Relaxed surfaces of YAlBe4 (F-43m)

Miller indices refer to the conventional cell with roughly a = 6.8 Å. A slab's termination, or an adsorbate's site, needn't be the most stable one. Unless it was free, the lattice is the bulk crystal's, which may come from another functional.

A (100) slab (10 Al, 40 Be and 10 Y atoms), relaxed in r2SCAN with the first 26 atoms held:
60
Lattice="6.7754 0 0 0 6.7754 0 0 0 32.2386" pbc="T T F"
Y 3.388 0 12.732
Y 0 3.388 12.732
Be 0.876 0.876 13.608
Be 2.512 2.512 13.608
Be 4.264 4.264 13.608
Be 5.899 5.899 13.608
Al 5.082 1.694 14.425
Al 1.694 5.082 14.425
Be 2.512 0.876 15.243
Be 0.876 2.512 15.243
Be 5.899 4.264 15.243
Be 4.264 5.899 15.243
Y 0 0 16.119
Y 3.388 3.388 16.119
Be 4.264 0.876 16.995
Be 5.899 2.512 16.995
Be 0.876 4.264 16.995
Be 2.512 5.899 16.995
Al 1.694 1.694 17.813
Al 5.082 5.082 17.813
Be 5.899 0.876 18.631
Be 4.264 2.512 18.631
Be 2.512 4.264 18.631
Be 0.876 5.899 18.631
Y 3.388 0 19.507
Y 0 3.388 19.507
Al 5.082 1.694 8.054
Be 2.816 0.949 8.678
Be 0.572 2.439 8.678
Be 5.822 3.968 8.68
Be 4.341 6.195 8.68
Y 3.072 3.699 8.817
Y 0.315 6.464 8.817
Be 0.651 4.042 10.204
Be 2.737 6.122 10.204
Be 4.328 0.935 10.28
Be 5.835 2.452 10.28
Al 1.694 1.694 10.865
Al 5.082 5.082 10.863
Be 2.468 4.307 11.582
Be 0.919 5.857 11.582
Be 6 0.779 11.738
Be 4.163 2.609 11.738
Be 4.163 4.166 20.5
Be 6 5.997 20.5
Be 0.919 0.919 20.656
Be 2.468 2.469 20.656
Al 5.082 1.694 21.375
Al 1.694 5.082 21.373
Be 2.737 0.654 22.035
Be 0.651 2.734 22.035
Be 5.835 4.323 21.959
Be 4.328 5.84 21.959
Y 0.315 0.311 23.422
Y 3.072 3.077 23.422
Be 4.341 0.58 23.559
Be 5.822 2.808 23.559
Be 0.572 4.336 23.561
Be 2.816 5.827 23.561
Al 5.082 5.082 24.185

A (100) slab (5 Al, 20 Be and 5 Y atoms), relaxed in r2SCAN with the first 13 atoms held:
30
Lattice="4.791 0 0 0 4.791 0 0 0 31.4208" pbc="T T F"
Y 2.395 2.395 12.732
Be 0 1.239 13.608
Be 0 3.552 13.608
Al 2.395 0 14.425
Be 1.157 2.395 15.243
Be 3.634 2.395 15.243
Y 0 0 16.119
Be 2.395 1.157 16.995
Be 2.395 3.634 16.995
Al 0 2.395 17.813
Be 1.239 0 18.631
Be 3.552 0 18.631
Y 2.395 2.395 19.507
Al 2.395 0 7.875
Be 1.263 2.395 8.572
Be 3.528 2.395 8.572
Y 0 0 9.339
Be 2.395 1.151 10.248
Be 2.395 3.64 10.248
Al 0 2.395 11.068
Be 1.248 0 11.895
Be 3.543 0 11.895
Be 0 1.212 20.414
Be 0 3.579 20.414
Al 2.395 0 21.186
Be 1.098 2.395 21.927
Be 3.693 2.395 21.927
Be 2.395 1.314 23.205
Be 2.395 3.477 23.205
Y 0 0 23.282

A (211) slab (8 Al, 32 Be and 8 Y atoms), relaxed in r2SCAN with the first 18 atoms held:
48
Lattice="4.791 0 0 0 11.7354 0 0 0 25.7441" pbc="T T F"
Y 0 0 11.131
Be 0 4.35 11.131
Al 0 8.802 11.131
Be 2.395 10.285 11.179
Be 1.157 2.462 11.799
Be 3.634 2.462 11.799
Be 2.395 0.439 12.514
Al 2.395 4.89 12.514
Y 2.395 7.824 12.514
Be 0 6.374 12.562
Be 1.239 10.285 13.182
Be 3.552 10.285 13.182
Al 0 0.978 13.897
Be 2.395 2.462 13.945
Y 0 3.912 13.897
Be 0 8.262 13.897
Be 1.157 6.374 14.565
Be 3.634 6.374 14.565
Be 1.036 1.421 8.012
Be 3.755 1.421 8.012
Y 0 7.735 8.035
Be 0 11.322 8.289
Be 2.395 6.125 8.653
Al 0 4.964 8.772
Al 2.395 0.121 9.292
Be 1.191 9.831 9.365
Be 3.6 9.831 9.365
Y 2.395 3.431 9.453
Be 2.395 8.015 9.616
Be 0 2.44 9.87
Be 1.201 6.223 10.498
Be 3.59 6.223 10.498
Al 2.395 8.63 15.162
Be 2.395 4.5 15.323
Y 2.395 11.724 15.424
Be 1.274 2.672 16.071
Be 3.517 2.672 16.071
Al 0 5.109 16.534
Be 2.395 6.538 16.456
Be 0 10.607 16.483
Be 0 0.953 16.847
Y 0 8.031 17.211
Be 2.395 9.644 17.253
Be 0 2.931 17.861
Al 2.395 1.663 18.001
Be 1.238 11.223 18.047
Be 3.553 11.223 18.047
Y 2.395 4.582 18.321

A (311) slab (6 Al, 24 Be and 6 Y atoms), relaxed in r2SCAN with the first 12 atoms held:
36
Lattice="4.791 0 0 -2.3955 7.9449 0 0 0 26.7999" pbc="T T F"
Y 2.395 0.722 11.736
Be 1.239 3.263 11.965
Be 3.552 3.263 11.965
Be 2.395 7.247 12.035
Al 0 5.778 12.246
Be 0 1.395 13.021
Y 2.395 5.056 13.779
Be -1.239 7.596 14.008
Be 1.239 7.596 14.008
Be 0 3.636 14.078
Al 2.395 2.167 14.289
Be 0 5.728 15.064
Y 2.395 7.48 7.259
Be 0 6.006 8.072
Be 1.292 1.858 8.381
Be 3.499 1.858 8.381
Al 2.395 4.81 8.425
Be 2.395 0.072 8.725
Y 0 3.869 9.713
Al 0 0.758 9.998
Be 2.395 2.83 10.031
Be -1.17 6.561 9.975
Be 1.17 6.561 9.975
Be 2.395 4.853 10.965
Y 0 1.53 15.967
Be -1.144 4.25 16.223
Be 1.144 4.25 16.223
Al 2.395 6.446 16.17
Be 2.395 0.616 17.091
Be 2.395 2.705 17.253
Be 2.395 4.797 18.032
Be 2.395 7.688 18.102
Al 0 3.505 18.255
Be 1.195 1.389 18.637
Be 3.596 1.389 18.637
Y 0 6.414 18.591

A (111) slab (4 Al, 16 Be and 4 Y atoms), relaxed in r2SCAN with the first 8 atoms held:
24
Lattice="4.791 0 0 -2.3955 4.1491 0 0 0 29.4971" pbc="T T F"
Al 0 0 13.046
Be 2.395 1.383 13.585
Y 0 2.766 14.024
Be 1.239 0.715 15.474
Be 3.552 0.715 15.474
Be 2.395 2.718 15.474
Al 0 2.766 16.957
Be 0 0 17.497
Be 0 1.491 7.56
Be -1.104 3.404 7.56
Be 1.104 3.404 7.56
Al 2.395 1.383 8.256
Be 0 2.766 9.656
Y 0 0 9.938
Be -1.146 2.105 11.575
Be 1.146 2.105 11.575
Be 0 4.089 11.575
Y 2.395 1.383 17.903
Be 0 1.325 19.458
Be -1.248 3.486 19.458
Be 1.248 3.486 19.458
Al 2.395 1.383 20.808
Be 0 2.766 21.201
Y 0 0 22.09
